Relaxed structures from a DFT study of an adatom of O on free-standing monolayer SnSe (puckered)

They can include metastable forms and reference structures, such as a clean host or a free molecule. Learned potentials proposed many of the starting structures, and made any amorphous part.

A slab (OSe50Sn50, charge +2), relaxed in r2SCAN+rVV10:
101
Lattice="20.8404 0 0 0 22.4615 0 0 0 19" pbc="T T F"
Se 18.757 2.823 7.66
Sn 0.187 4.593 7.822
Sn 16.563 4.742 7.919
Sn 20.765 17.847 7.904
Se 2.046 20.643 7.892
Sn 8.4 0.009 8.04
Sn 4.281 0.119 8.043
Sn 12.442 4.572 8.015
Sn 4.246 9.021 8
Sn 0.053 9.069 7.982
Sn 16.676 9.096 7.989
Sn 0.026 13.463 7.996
Sn 4.196 13.502 8.048
Sn 16.637 13.476 8.023
Sn 16.694 22.391 7.961
Sn 12.523 0.042 8.066
Sn 8.307 4.5 8.065
Sn 8.276 8.992 8.066
Sn 12.432 9.046 8.101
Sn 8.373 13.509 8.14
Sn 12.489 13.536 8.088
Sn 4.221 18.004 8.09
Sn 12.521 17.967 8.077
Sn 16.663 17.963 8.07
Sn 8.373 18.058 8.13
Sn 4.102 4.436 8.179
Se 18.755 7.207 8.241
Se 6.232 2.614 8.35
Se 10.432 2.654 8.346
Se 14.589 2.768 8.256
Se 2.155 7.211 8.279
Se 10.382 7.162 8.344
Se 14.606 7.154 8.288
Se 2.119 11.613 8.307
Se 14.55 11.62 8.344
Se 18.772 11.627 8.281
Se 18.725 16.024 8.282
Se 2.118 16.147 8.314
Se 14.605 16.081 8.329
Se 6.294 20.619 8.293
Se 6.246 7.09 8.372
Se 10.444 11.584 8.367
Se 6.297 11.675 8.36
Se 10.447 16.135 8.374
Se 6.252 16.155 8.4
Se 10.482 20.612 8.355
Se 14.636 20.62 8.354
Se 18.788 20.619 8.425
Se 1.975 2.616 8.61
Sn 0.049 0.092 8.716
Sn 18.373 2.557 10.146
Sn 1.944 19.963 10.34
Se 0.032 5.113 10.498
Se 16.766 0.608 10.647
Se 20.806 18.268 10.626
Se 4.217 0.275 10.699
Se 8.367 0.381 10.725
Se 12.555 0.454 10.728
Se 17.009 4.681 10.689
Se 8.306 4.847 10.736
Se 12.476 4.986 10.708
Se 0 9.38 10.667
Se 4.197 9.399 10.684
Se 8.328 9.405 10.749
Se 16.684 9.439 10.669
Se 0.021 13.839 10.675
Se 16.672 13.823 10.71
Se 4.179 13.857 10.729
Se 16.678 18.282 10.741
O 20.066 1.897 10.838
Se 4.154 4.887 10.819
Se 12.572 9.284 10.813
Se 8.362 13.888 10.831
Se 12.487 13.89 10.754
Se 8.348 18.396 10.772
Se 12.565 18.364 10.762
Se 4.044 18.581 10.833
Sn 14.484 2.433 10.931
Sn 14.36 7.004 10.94
Sn 18.853 6.984 10.906
Sn 6.175 2.179 11.025
Sn 10.414 2.278 11.016
Sn 10.29 6.762 11.018
Sn 2.187 6.875 10.961
Sn 10.372 11.25 11.025
Sn 2.12 11.252 10.98
Sn 6.246 11.27 11.035
Sn 14.612 11.298 11.014
Sn 18.768 11.291 10.961
Sn 2.076 15.683 10.994
Sn 14.577 15.738 11.014
Sn 18.731 15.655 10.958
Sn 10.399 20.214 11.04
Sn 14.621 20.17 11.017
Sn 6.19 20.611 10.999
Sn 6.223 6.717 11.057
Sn 6.28 15.717 11.053
Sn 10.426 15.827 11.055
Sn 18.753 20.205 11.084
Sn 1.15 2.546 11.286
Se 0.687 21.907 11.34

A slab (OSe50Sn50, charge +2), relaxed in rev-vdW-DF2:
101
Lattice="21.3365 0 0 0 21.9672 0 0 0 19" pbc="T T F"
Se 19.157 2.676 7.618
Sn 16.917 4.651 7.836
Se 2.25 19.986 7.845
Sn 0.082 4.544 7.87
Sn 17.028 8.976 7.928
Sn 21.271 17.54 7.888
Sn 4.329 0.111 8.027
Sn 12.749 4.484 8.008
Se 14.887 6.976 8.022
Sn 21.313 8.93 7.972
Sn 0.008 13.245 8.017
Sn 17.002 13.283 8.04
Sn 4.33 17.64 8.036
Sn 8.566 0.085 8.106
Sn 12.819 0.118 8.108
Sn 17.134 0.106 8.058
Sn 4.223 4.423 8.143
Sn 8.506 4.467 8.093
Se 2.137 6.928 8.109
Se 19.176 7.021 8.101
Sn 8.491 8.848 8.089
Sn 4.291 8.853 8.088
Sn 12.7 8.944 8.089
Se 19.204 11.333 8.126
Sn 4.28 13.266 8.052
Sn 12.775 13.346 8.097
Se 19.181 15.66 8.145
Sn 8.564 17.72 8.144
Sn 17.077 17.717 8.136
Se 6.408 2.517 8.23
Se 10.678 2.514 8.222
Se 14.948 2.595 8.162
Se 10.658 6.948 8.212
Se 2.185 11.325 8.182
Se 6.417 11.317 8.233
Se 10.673 11.314 8.234
Se 14.891 11.351 8.194
Sn 8.526 13.285 8.2
Se 2.166 15.724 8.184
Se 14.963 15.736 8.242
Sn 12.819 17.691 8.18
Se 6.438 20.097 8.214
Se 6.397 6.892 8.25
Se 6.487 15.683 8.267
Se 10.709 15.745 8.292
Se 10.724 20.12 8.272
Se 15.012 20.161 8.285
Se 2.071 2.533 8.399
Se 19.239 20.148 8.383
Sn 21.301 0.242 8.723
Sn 19.065 2.745 10.222
Sn 2.091 19.434 10.339
O 20.753 1.593 10.437
Se 17.128 4.775 10.627
Se 21.085 4.786 10.634
Se 0.019 17.784 10.649
Se 4.306 0.249 10.722
Se 12.811 4.78 10.737
Sn 14.831 6.777 10.712
Se 0.007 9.141 10.7
Se 17.02 9.183 10.658
Se 0 13.474 10.739
Se 8.556 0.334 10.834
Se 12.882 0.383 10.82
Se 17.372 0.654 10.774
Se 4.235 4.738 10.845
Se 8.546 4.699 10.805
Sn 2.175 6.728 10.807
Sn 19.113 6.945 10.818
Se 4.213 9.048 10.824
Se 8.538 9.135 10.819
Se 12.856 9.074 10.832
Sn 19.169 11.097 10.847
Se 4.307 13.501 10.777
Se 12.798 13.536 10.816
Se 17.086 13.497 10.769
Se 8.58 17.928 10.846
Se 4.204 17.991 10.85
Sn 6.295 2.216 10.947
Sn 10.678 2.303 10.939
Sn 14.927 2.397 10.891
Sn 10.595 6.664 10.933
Sn 6.383 11.025 10.945
Sn 2.107 11.079 10.902
Sn 10.649 11.053 10.935
Sn 14.875 11.143 10.912
Se 8.539 13.504 10.94
Sn 2.121 15.362 10.915
Sn 19.15 15.402 10.864
Se 17.105 17.879 10.855
Se 12.889 17.951 10.908
Sn 6.361 6.619 10.98
Sn 6.437 15.423 10.96
Sn 10.645 15.532 11.011
Sn 14.919 15.487 10.965
Sn 10.64 19.869 10.997
Sn 14.966 19.868 10.986
Sn 6.353 20.117 10.952
Sn 1.401 2.299 11.107
Sn 19.256 19.847 11.077
Se 0.783 21.334 11.382

A slab (OSe50Sn50, charge +1, net moment 1 μB), relaxed in r2SCAN+rVV10:
101
Lattice="20.8404 0 0 0 22.4615 0 0 0 19" pbc="T T F"
Sn 20.756 17.891 7.648
Sn 0.018 9.005 7.747
Sn 4.189 8.979 7.739
Sn 8.302 8.952 7.74
Sn 16.619 9.038 7.726
Sn 12.419 9.056 7.72
Sn 0.008 13.468 7.673
Sn 4.192 13.496 7.662
Sn 16.642 13.474 7.678
Sn 8.313 13.584 7.719
Sn 12.47 13.559 7.721
Se 2.124 20.582 7.716
Sn 8.4 0.038 7.846
Sn 12.511 4.491 7.847
Sn 16.602 4.606 7.788
Sn 12.555 18.033 7.788
Sn 4.19 18.078 7.773
Sn 8.374 18.062 7.806
Sn 12.575 0.049 7.904
Sn 4.22 0.051 7.851
Sn 8.33 4.505 7.859
Sn 20.813 4.535 7.895
Se 2.11 11.62 7.922
Se 14.567 11.602 7.925
Se 18.759 11.615 7.918
Se 6.278 11.659 7.935
Se 10.373 11.703 7.919
Se 18.708 16.056 7.936
Sn 16.712 18.101 7.896
Sn 16.779 0.043 7.986
Sn 4.109 4.467 8.005
Se 6.233 7.063 8.043
Se 10.395 7.118 8.027
Se 14.499 7.21 7.985
Se 18.76 7.151 8.012
Se 10.484 16.137 7.952
Se 2.097 16.165 7.952
Se 6.249 16.192 7.984
Se 14.657 16.176 7.963
Se 6.303 20.593 8.01
Se 6.24 2.642 8.108
Se 10.433 2.611 8.095
Se 18.662 2.78 8.148
Se 2.112 7.145 8.062
Se 10.479 20.638 8.074
Se 14.664 20.625 8.131
Se 14.614 2.656 8.151
Se 18.858 20.69 8.349
Se 2.011 2.592 8.365
Sn 0.031 0.302 8.921
Sn 1.963 19.826 10.128
Se 4.193 13.862 10.339
Se 16.559 5.108 10.446
Se 0.012 9.425 10.411
Se 4.203 9.422 10.405
Se 8.328 9.42 10.397
Se 16.655 9.412 10.404
Se 12.431 9.463 10.391
Se 0.008 13.826 10.355
Se 16.652 13.824 10.365
Se 8.327 13.946 10.413
Se 12.51 13.879 10.392
Se 20.796 18.163 10.375
Se 4.283 0.256 10.505
Se 8.376 0.367 10.526
Se 8.338 4.887 10.521
Se 12.471 4.921 10.505
Se 8.388 18.328 10.462
Se 12.557 18.338 10.477
Se 4.105 18.476 10.541
Se 12.554 0.408 10.575
Se 16.754 0.439 10.644
O 20.447 1.663 10.564
Se 4.165 4.928 10.64
Se 0.008 5.054 10.57
Sn 2.109 11.294 10.599
Sn 6.267 11.305 10.608
Sn 10.372 11.335 10.591
Sn 14.512 11.328 10.597
Sn 18.75 11.29 10.596
Sn 2.086 15.674 10.623
Sn 18.719 15.653 10.598
Sn 6.264 15.765 10.628
Sn 14.581 15.755 10.626
Sn 10.403 15.865 10.629
Se 16.694 18.295 10.579
Sn 6.262 6.773 10.737
Sn 10.384 6.779 10.711
Sn 14.466 6.905 10.671
Sn 18.61 6.977 10.686
Sn 10.424 20.177 10.745
Sn 6.207 20.564 10.711
Sn 6.22 2.185 10.778
Sn 10.462 2.282 10.772
Sn 14.622 2.273 10.831
Sn 2.145 6.891 10.752
Sn 14.633 20.214 10.793
Sn 18.618 2.616 10.887
Sn 18.801 20.174 10.97
Sn 1.451 2.556 11.064
Se 0.901 21.705 11.352

A slab (OSe50Sn50, charge +1, net moment 1 μB), relaxed in rev-vdW-DF2:
101
Lattice="21.3365 0 0 0 21.9672 0 0 0 19" pbc="T T F"
Sn 4.298 13.244 7.726
Sn 21.331 13.235 7.738
Sn 21.27 17.559 7.673
Se 2.201 20.046 7.704
Sn 17.016 4.549 7.829
Sn 4.276 8.844 7.798
Sn 8.507 8.83 7.808
Sn 0 8.862 7.799
Sn 12.729 8.911 7.781
Sn 17.003 8.913 7.779
Se 19.195 11.31 7.844
Sn 8.528 13.321 7.788
Sn 12.754 13.346 7.796
Sn 17.019 13.256 7.753
Sn 4.304 17.688 7.784
Sn 4.288 0.134 7.889
Sn 8.563 0.115 7.913
Sn 12.842 0.122 7.943
Sn 8.519 4.479 7.892
Sn 12.809 4.472 7.891
Se 14.847 6.988 7.897
Se 19.199 6.95 7.934
Se 2.161 11.318 7.859
Se 6.441 11.333 7.864
Se 14.917 11.32 7.869
Se 10.634 11.379 7.873
Se 2.15 15.719 7.868
Se 6.423 15.748 7.887
Se 10.727 15.742 7.906
Se 19.17 15.673 7.857
Se 14.993 15.765 7.921
Sn 8.563 17.732 7.853
Sn 12.846 17.709 7.875
Sn 17.101 17.779 7.945
Se 6.433 20.101 7.947
Sn 17.162 0.107 8.004
Se 6.404 2.532 8.024
Se 10.686 2.509 7.992
Se 14.96 2.538 8.043
Se 19.112 2.643 8.049
Sn 4.203 4.425 8.018
Sn 21.297 4.501 7.952
Se 2.158 6.931 7.965
Se 6.391 6.87 7.963
Se 10.663 6.912 7.95
Se 10.707 20.137 7.99
Se 14.993 20.124 8.034
Se 19.272 20.135 8.222
Se 2.079 2.485 8.265
Sn 0.008 0.298 8.779
Sn 2.074 19.373 10.182
Se 0.005 17.715 10.433
O 20.959 1.596 10.504
Se 16.954 4.917 10.534
Se 8.539 9.145 10.518
Se 0.011 9.157 10.515
Se 4.304 9.151 10.516
Se 12.738 9.193 10.502
Se 17.034 9.167 10.502
Se 4.315 13.498 10.451
Se 12.811 13.526 10.512
Se 17.062 13.489 10.486
Se 21.329 13.469 10.466
Se 8.521 13.576 10.529
Se 4.369 0.236 10.578
Se 8.556 0.321 10.633
Se 8.552 4.726 10.601
Se 12.78 4.742 10.604
Sn 14.847 6.783 10.621
Sn 2.148 11.083 10.575
Sn 6.419 11.093 10.581
Sn 10.631 11.115 10.583
Sn 14.836 11.145 10.584
Sn 19.179 11.089 10.56
Sn 2.13 15.357 10.585
Sn 19.152 15.38 10.564
Sn 6.433 15.454 10.577
Sn 14.908 15.481 10.628
Sn 10.641 15.586 10.63
Se 4.221 17.949 10.599
Se 8.595 17.883 10.557
Se 12.844 17.908 10.599
Se 17.146 0.342 10.71
Se 12.845 0.357 10.655
Sn 10.697 2.322 10.713
Se 4.265 4.749 10.7
Se 21.325 4.913 10.669
Sn 6.381 6.66 10.696
Sn 10.633 6.681 10.675
Sn 2.17 6.771 10.696
Sn 19.075 6.854 10.652
Se 17.097 17.876 10.67
Sn 10.667 19.833 10.71
Sn 6.374 20.115 10.685
Sn 6.336 2.229 10.75
Sn 14.969 2.284 10.765
Sn 19.13 2.588 10.829
Sn 14.981 19.891 10.753
Sn 19.226 19.805 10.908
Sn 1.571 2.368 11.018
Se 0.902 21.273 11.327

A slab (OSe50Sn50), relaxed in rev-vdW-DF2:
101
Lattice="21.3365 0 0 0 21.9672 0 0 0 19" pbc="T T F"
Sn 0.051 0.055 7.543
Sn 0.224 4.39 7.533
Sn 17.128 8.861 7.534
Sn 12.825 13.216 7.498
Sn 17.062 13.245 7.512
Sn 0.013 13.261 7.525
Sn 4.272 13.293 7.545
Sn 8.49 13.338 7.54
Sn 17.066 17.631 7.513
Sn 12.759 0.133 7.628
Sn 17.053 0.064 7.628
Sn 12.727 4.508 7.624
Sn 16.957 4.622 7.619
Sn 8.452 8.831 7.585
Sn 0.043 8.876 7.584
Sn 4.32 8.861 7.553
Sn 12.673 8.933 7.587
Se 14.964 11.288 7.633
Se 19.251 11.3 7.632
Se 6.575 15.575 7.645
Se 14.947 15.666 7.609
Se 19.22 15.684 7.633
Sn 12.818 17.648 7.554
Sn 4.245 17.697 7.553
Sn 8.577 17.657 7.574
Sn 21.32 17.656 7.575
Sn 8.5 0.088 7.659
Se 19.44 2.418 7.681
Sn 8.435 4.454 7.694
Se 15.085 6.782 7.719
Se 10.629 6.914 7.724
Se 19.245 6.945 7.733
Se 2.241 6.961 7.73
Se 10.796 11.138 7.657
Se 2.176 11.316 7.65
Se 6.443 11.371 7.654
Se 2.148 15.726 7.652
Se 10.75 15.729 7.65
Se 2.289 19.913 7.705
Se 10.703 20.12 7.711
Se 14.977 20.148 7.703
Se 19.174 20.102 7.717
Sn 4.247 0.061 7.755
Se 10.673 2.531 7.782
Se 14.935 2.595 7.764
Sn 4.094 4.295 7.842
Se 6.393 6.85 7.799
Se 6.429 20.111 7.752
Se 6.372 2.476 7.85
Se 2.007 2.456 8.438
Sn 18.737 2.428 10.161
Se 0.094 5.03 10.162
Se 17.098 9.179 10.235
Se 8.698 13.414 10.247
Se 0.03 13.516 10.234
Se 12.835 13.488 10.194
Se 17.092 13.478 10.223
Se 17.038 17.818 10.216
Se 0.089 21.817 10.21
Se 12.817 0.337 10.343
Se 12.785 4.794 10.345
Se 12.938 8.995 10.303
Se 0.036 9.166 10.294
Se 4.335 9.198 10.255
Se 8.541 9.173 10.286
Se 4.288 13.541 10.258
Sn 14.946 15.443 10.331
Sn 19.197 15.465 10.349
Se 4.431 17.731 10.253
Se 8.624 17.84 10.27
Se 21.314 17.837 10.29
Se 12.868 17.895 10.281
Se 8.561 0.295 10.384
Se 17.096 0.405 10.413
Se 17.27 4.593 10.394
Se 8.534 4.706 10.398
Sn 10.551 6.718 10.443
Sn 14.785 6.841 10.412
Sn 19.307 6.844 10.444
Sn 2.174 11.134 10.365
Sn 6.409 11.139 10.376
Sn 14.965 11.105 10.353
Sn 19.202 11.126 10.355
Sn 10.591 11.158 10.369
Sn 2.123 15.484 10.37
Sn 10.695 15.453 10.369
Sn 6.372 15.551 10.363
Sn 10.631 19.824 10.417
Sn 14.928 19.774 10.391
Sn 19.218 19.821 10.446
Sn 2.101 19.857 10.436
Se 4.329 0.14 10.451
Sn 10.605 2.275 10.489
Sn 14.75 2.394 10.468
Se 4.294 4.739 10.496
Sn 6.348 6.647 10.525
Sn 2.242 6.795 10.462
Sn 6.325 19.901 10.482
Sn 6.287 2.165 10.558
Sn 0.879 2.368 11.248
O 20.142 2.448 11.502

A slab (OSe50Sn50, charge -1, net moment 1 μB), relaxed in r2SCAN+rVV10:
101
Lattice="20.8404 0 0 0 22.4615 0 0 0 19" pbc="T T F"
Sn 12.541 13.365 7.374
Sn 16.687 13.461 7.419
Sn 20.838 13.519 7.441
Sn 4.117 13.587 7.437
Sn 8.233 13.638 7.432
Sn 8.41 17.906 7.426
Sn 12.534 17.959 7.427
Sn 16.647 17.99 7.444
Sn 16.759 8.928 7.53
Sn 4.194 8.999 7.529
Sn 20.759 18.086 7.531
Sn 4.065 18.155 7.508
Sn 12.471 0.079 7.621
Sn 0.077 9.008 7.554
Sn 8.208 8.984 7.553
Sn 12.341 9.094 7.559
Se 6.468 15.907 7.648
Se 10.509 16.055 7.621
Se 14.605 16.08 7.628
Sn 8.339 0.05 7.654
Sn 16.594 0.067 7.74
Sn 20.783 0.142 7.733
Sn 0.169 4.338 7.73
Sn 8.216 4.486 7.746
Sn 12.44 4.589 7.729
Se 10.591 11.367 7.658
Se 14.65 11.554 7.685
Se 18.795 11.62 7.703
Se 2.085 11.671 7.729
Se 6.197 11.746 7.692
Se 18.727 16.131 7.698
Se 2.018 16.239 7.701
Sn 16.591 4.725 7.8
Se 14.785 6.93 7.839
Se 2.272 20.347 7.849
Se 6.333 20.604 7.824
Se 14.536 20.639 7.777
Se 10.45 20.655 7.795
Sn 4.179 22.424 7.793
Sn 3.989 4.307 7.93
Se 6.2 7.077 7.924
Se 18.855 7.145 7.902
Se 2.162 7.173 7.876
Se 10.314 7.166 7.858
Se 18.668 20.694 7.866
Se 18.996 2.423 7.98
Se 10.392 2.689 7.969
Se 14.576 2.78 8.018
Se 6.188 2.571 8.061
Se 1.985 2.51 8.606
Se 12.559 13.825 10.016
Se 8.544 13.69 10.085
Se 16.678 13.847 10.073
Se 20.831 13.927 10.096
Se 4.123 14 10.093
Se 8.437 18.241 10.075
Se 12.517 18.257 10.095
Se 16.601 18.289 10.105
Se 12.664 9.235 10.209
Se 16.729 9.441 10.169
Se 0.047 9.489 10.2
Se 4.196 9.518 10.165
Se 8.263 9.533 10.18
Se 4.409 18.111 10.157
Se 20.74 18.333 10.204
Se 8.38 0.331 10.343
Se 12.465 0.391 10.306
Se 0.119 5.152 10.308
Sn 10.317 11.414 10.332
Sn 10.486 15.709 10.302
Sn 14.596 15.724 10.304
Sn 6.203 15.888 10.326
Se 8.299 4.912 10.39
Se 12.44 5.044 10.38
Sn 14.619 11.258 10.367
Sn 18.78 11.342 10.383
Sn 2.115 11.371 10.405
Sn 6.218 11.429 10.374
Sn 2.03 15.849 10.365
Sn 18.724 15.768 10.363
Sn 10.426 20.095 10.431
Sn 14.58 20.168 10.424
Se 0.133 22.268 10.366
Se 4.277 0.063 10.452
Se 16.477 0.237 10.457
Sn 18.245 2.478 10.525
Se 16.872 4.939 10.491
Se 4.174 4.951 10.517
Sn 10.307 6.855 10.543
Sn 14.465 6.987 10.505
Sn 2.007 20.247 10.529
Sn 6.246 20.222 10.496
Sn 18.693 20.224 10.526
Sn 14.461 2.244 10.648
Sn 10.37 2.257 10.612
Sn 6.214 6.791 10.611
Sn 2.182 6.927 10.571
Sn 18.876 6.931 10.591
Sn 6.164 2.037 10.702
Sn 1.015 2.277 11.356
O 19.861 2.492 11.626

A slab (OSe50Sn50, charge -1, net moment 1 μB), relaxed in rev-vdW-DF2:
101
Lattice="21.3365 0 0 0 21.9672 0 0 0 19" pbc="T T F"
Sn 12.788 13.24 7.301
Sn 8.525 13.291 7.349
Sn 17.051 13.258 7.347
Sn 0.029 0.121 7.443
Sn 0.14 4.308 7.371
Sn 8.483 8.822 7.391
Sn 0.022 8.861 7.42
Sn 4.301 8.859 7.373
Sn 12.746 8.879 7.414
Sn 17.09 8.854 7.378
Se 10.718 11.226 7.418
Se 2.155 11.33 7.446
Se 6.431 11.341 7.432
Se 14.946 11.305 7.436
Se 19.228 11.319 7.443
Sn 0.004 13.277 7.358
Sn 4.276 13.286 7.355
Se 6.474 15.661 7.416
Se 10.693 15.715 7.399
Se 14.931 15.691 7.412
Sn 12.79 17.646 7.368
Sn 4.256 17.703 7.4
Sn 8.521 17.673 7.366
Sn 17.06 17.667 7.363
Sn 21.318 17.688 7.426
Sn 8.485 0.106 7.486
Sn 12.763 0.125 7.466
Sn 8.451 4.464 7.514
Sn 12.797 4.485 7.504
Se 10.663 6.889 7.529
Se 14.995 6.856 7.515
Se 2.207 6.96 7.534
Se 2.142 15.733 7.453
Se 19.208 15.714 7.45
Se 2.19 20.026 7.521
Se 6.402 20.131 7.547
Se 10.681 20.14 7.507
Se 14.937 20.129 7.476
Sn 4.191 0.116 7.566
Sn 17.058 0.066 7.61
Se 6.36 2.505 7.642
Se 10.674 2.541 7.592
Sn 4.062 4.302 7.625
Sn 17.094 4.526 7.587
Se 6.393 6.862 7.573
Se 19.214 6.945 7.592
Se 19.172 20.091 7.585
Se 19.332 2.507 7.749
Se 14.981 2.558 7.663
Se 2.02 2.444 8.248
Se 0.069 5.004 9.992
Se 8.603 13.477 10.044
Se 12.802 13.498 9.997
Se 12.848 9.1 10.116
Se 0.031 9.196 10.116
Se 4.323 9.201 10.071
Se 8.55 9.163 10.084
Se 17.068 9.185 10.077
Sn 10.625 11.133 10.135
Se 0.013 13.531 10.065
Se 4.29 13.539 10.06
Se 17.073 13.506 10.053
Sn 6.378 15.537 10.14
Sn 10.656 15.494 10.126
Sn 14.912 15.458 10.129
Se 4.354 17.799 10.096
Se 8.583 17.839 10.064
Se 12.787 17.847 10.081
Se 17.007 17.828 10.07
Se 21.332 17.844 10.138
Se 21.329 21.921 10.113
Se 8.543 0.322 10.205
Se 12.787 0.313 10.191
Se 8.536 4.723 10.216
Se 12.808 4.776 10.216
Sn 10.602 6.704 10.248
Sn 14.853 6.8 10.22
Sn 2.166 11.133 10.163
Sn 6.426 11.135 10.155
Sn 14.916 11.126 10.155
Sn 19.193 11.128 10.161
Sn 2.131 15.502 10.167
Sn 19.188 15.475 10.161
Sn 10.616 19.79 10.206
Sn 14.922 19.81 10.177
Sn 2.052 19.92 10.249
Se 4.319 0.175 10.261
Sn 6.287 2.196 10.349
Sn 10.604 2.291 10.294
Se 4.284 4.76 10.279
Se 17.12 4.806 10.327
Sn 6.34 6.665 10.297
Sn 2.204 6.784 10.259
Sn 19.238 6.823 10.311
Sn 19.186 19.818 10.303
Sn 6.279 19.929 10.272
Se 16.919 0.134 10.373
Sn 14.802 2.268 10.353
Sn 18.715 2.396 10.428
Sn 0.906 2.428 11.202
O 20.246 2.531 11.699

A slab (OSe50Sn50, charge -2), relaxed in rev-vdW-DF2:
101
Lattice="21.3365 0 0 0 21.9672 0 0 0 19" pbc="T T F"
Se 2.162 2.431 6.759
Se 19.179 2.432 6.766
Sn 0.004 4.224 6.835
Sn 0.005 0.294 7.045
Sn 4.162 4.352 7.008
Sn 17.179 4.353 7.01
Sn 0.002 8.817 7.015
Sn 4.273 8.844 7.043
Sn 17.068 8.845 7.044
Sn 8.512 0.046 7.117
Sn 12.831 0.046 7.118
Sn 8.509 4.44 7.086
Sn 12.833 4.44 7.087
Se 2.132 6.897 7.078
Se 6.421 6.927 7.133
Se 14.92 6.929 7.133
Se 19.21 6.897 7.08
Sn 8.527 8.856 7.069
Sn 12.813 8.857 7.068
Se 2.134 11.33 7.133
Se 6.387 11.307 7.146
Se 14.955 11.307 7.146
Se 19.208 11.331 7.134
Sn 0.003 13.28 7.079
Sn 4.273 13.267 7.085
Sn 8.558 13.321 7.111
Sn 12.782 13.321 7.112
Sn 17.069 13.267 7.086
Sn 0.002 17.7 7.117
Sn 4.242 17.727 7.124
Sn 8.49 17.701 7.14
Sn 12.852 17.7 7.14
Sn 17.1 17.727 7.125
Sn 4.128 0.164 7.181
Sn 17.215 0.163 7.185
Se 6.391 2.496 7.175
Se 10.671 2.523 7.169
Se 14.952 2.496 7.177
Se 10.671 6.907 7.152
Se 10.67 11.362 7.17
Se 2.131 15.726 7.175
Se 6.368 15.741 7.191
Se 10.671 15.661 7.167
Se 14.974 15.741 7.191
Se 19.211 15.726 7.176
Se 2.101 20.118 7.2
Se 6.426 20.065 7.189
Se 10.671 20.095 7.209
Se 14.917 20.065 7.191
Se 19.241 20.118 7.202
Se 0.005 4.53 9.57
Se 0.004 0.439 9.746
Se 4.233 4.699 9.725
Se 17.106 4.704 9.727
Se 0.003 9.112 9.722
Se 8.531 0.34 9.825
Se 12.811 0.34 9.826
Se 8.531 4.717 9.789
Se 12.81 4.717 9.789
Sn 2.167 6.623 9.778
Sn 6.338 6.615 9.842
Sn 15.001 6.618 9.843
Sn 19.174 6.626 9.781
Se 4.229 9.065 9.76
Se 8.54 9.128 9.777
Se 12.8 9.129 9.777
Se 17.114 9.065 9.761
Sn 2.125 11.039 9.837
Sn 19.217 11.039 9.837
Sn 6.413 11.067 9.842
Sn 14.927 11.068 9.842
Se 0.003 13.511 9.792
Se 4.256 13.509 9.795
Se 8.49 13.503 9.821
Se 12.851 13.502 9.821
Se 17.086 13.509 9.796
Se 0.003 17.9 9.826
Se 4.227 17.944 9.835
Se 8.559 17.856 9.842
Se 12.782 17.856 9.842
Se 17.115 17.943 9.837
Se 17.043 0.249 9.887
Se 4.297 0.252 9.882
Sn 6.339 2.22 9.892
Sn 15.001 2.22 9.895
Sn 10.671 2.286 9.876
Sn 10.67 6.649 9.858
Sn 10.67 11.069 9.871
Sn 2.127 15.47 9.879
Sn 6.399 15.462 9.892
Sn 14.942 15.461 9.892
Sn 19.214 15.469 9.879
Sn 10.67 15.552 9.875
Sn 10.671 19.782 9.917
Sn 2.125 19.9 9.908
Sn 19.217 19.898 9.911
Sn 6.288 19.987 9.91
Sn 15.051 19.984 9.912
Sn 19.724 2.425 10.946
Sn 1.592 2.43 10.976
O 21.315 2.441 12.241
